Relaxed structures from a DFT study of these cases:
- rock-salt MgO with 4 Be for Mg in 16 formula units; lowest arrangement found, stress-free
- wurtzite MgO with 4 Be for Mg in 16 formula units; lowest arrangement found, stress-free
- wurtzite BeO; stress-free

They can include metastable forms, forms that only their symmetry keeps from distorting, and reference structures, such as a clean host or a free molecule. Many lattices were held, and may come from another functional. Learned potentials proposed many of the starting structures, and made any amorphous part.

A crystal, started in the rock salt structure (BeMg3O4), loosely relaxed in PBEsol with the lattice free:
{"group": "R3m", "cell": {"a": 5.888, "c": 7.326}, "sites": [["Be", "3a", 0, 0, 0.4207], ["Mg", "9b", 0.0043, 0.5022, 0.5011], ["O", "3a", 0, 0, 0.0043], ["O", "9b", 0.035, 0.5175, 0.0267]]}

A crystal, started in the rock salt structure (BeMg3O4), loosely relaxed in PBEsol with the lattice free:
{"group": "I4cm", "cell": {"a": 8.373, "c": 8.385}, "sites": [["Be", "8c", 0.2065, 0.2935, 0.9572], ["Mg", "4a", 0, 0, 0.4999], ["Mg", "4b", 0, 0.5, 0.0041], ["Mg", "16d", 0.0067, 0.2483, 0.248], ["O", "4a", 0, 0, 0.2497], ["O", "4b", 0, 0.5, 0.2522], ["O", "8c", 0.2477, 0.2523, 0.7782], ["O", "16d", 0.0282, 0.2499, 0.0028]]}

A crystal, started in the rock salt structure (BeMg3O4), relaxed in PBEsol with the lattice free:
{"group": "Pmn2_1", "cell": {"a": 5.893, "b": 4.189, "c": 5.954}, "sites": [["Be", "2a", 0, 0.0897, 0.3378], ["Mg", "2a", 0, 0.9962, 0.758], ["Mg", "4b", 0.2466, 0.4861, 0.0036], ["O", "2a", 0, 0.4442, 0.2467], ["O", "2a", 0, 0.4974, 0.7517], ["O", "4b", 0.2238, 0.0049, 0.4718]]}

A crystal, started in the rock salt structure (BeMg3O4), relaxed in r2SCAN+rVV10 with the lattice free:
{"group": "Pmn2_1", "cell": {"a": 5.862, "b": 4.168, "c": 5.925}, "sites": [["Be", "2a", 0, 0.0909, 0.3389], ["Mg", "2a", 0, 0.996, 0.7578], ["Mg", "4b", 0.2463, 0.4857, 0.0032], ["O", "2a", 0, 0.4445, 0.2467], ["O", "2a", 0, 0.4975, 0.7513], ["O", "4b", 0.2239, 0.0053, 0.4719]]}

A crystal, started in the rock salt structure (BeMg3O4), relaxed in LDA with the lattice free:
{"group": "Pmn2_1", "cell": {"a": 5.824, "b": 4.138, "c": 5.88}, "sites": [["Be", "2a", 0, 0.0877, 0.3362], ["Mg", "2a", 0, 0.9964, 0.7578], ["Mg", "4b", 0.2467, 0.487, 0.0035], ["O", "2a", 0, 0.4454, 0.2472], ["O", "2a", 0, 0.4975, 0.7516], ["O", "4b", 0.2242, 0.0047, 0.4726]]}

A crystal, started in the wurtzite structure (BeMg3O4), relaxed in PBEsol with the lattice free:
{"group": "Pmc2_1", "cell": {"a": 6.637, "b": 5.58, "c": 4.33}, "sites": [["Be", "2b", 0.5, 0.1523, 0.9981], ["Mg", "2a", 0, 0.1749, 0.0549], ["Mg", "4c", 0.2713, 0.3237, 0.5472], ["O", "2a", 0, 0.1825, 0.5606], ["O", "2b", 0.5, 0.1185, 0.6282], ["O", "4c", 0.2828, 0.3173, 0.0671]]}

A crystal, started in the wurtzite structure (BeMg3O4), loosely relaxed in r2SCAN+rVV10 with the lattice free:
{"group": "Pmc2_1", "cell": {"a": 6.614, "b": 5.561, "c": 4.299}, "sites": [["Be", "2b", 0.5, 0.1511, 0.9967], ["Mg", "2a", 0, 0.1746, 0.0561], ["Mg", "4c", 0.2706, 0.3243, 0.5485], ["O", "2a", 0, 0.1822, 0.5609], ["O", "2b", 0.5, 0.1198, 0.6259], ["O", "4c", 0.2819, 0.3174, 0.0668]]}

A crystal, started in the wurtzite structure (BeMg3O4), loosely relaxed in LDA with the lattice free:
{"group": "Pmc2_1", "cell": {"a": 6.575, "b": 5.533, "c": 4.265}, "sites": [["Be", "2b", 0.5, 0.1524, 0.9984], ["Mg", "2a", 0, 0.1748, 0.0558], ["Mg", "4c", 0.2711, 0.3241, 0.5486], ["O", "2a", 0, 0.1823, 0.5603], ["O", "2b", 0.5, 0.1187, 0.6263], ["O", "4c", 0.2827, 0.3174, 0.0662]]}
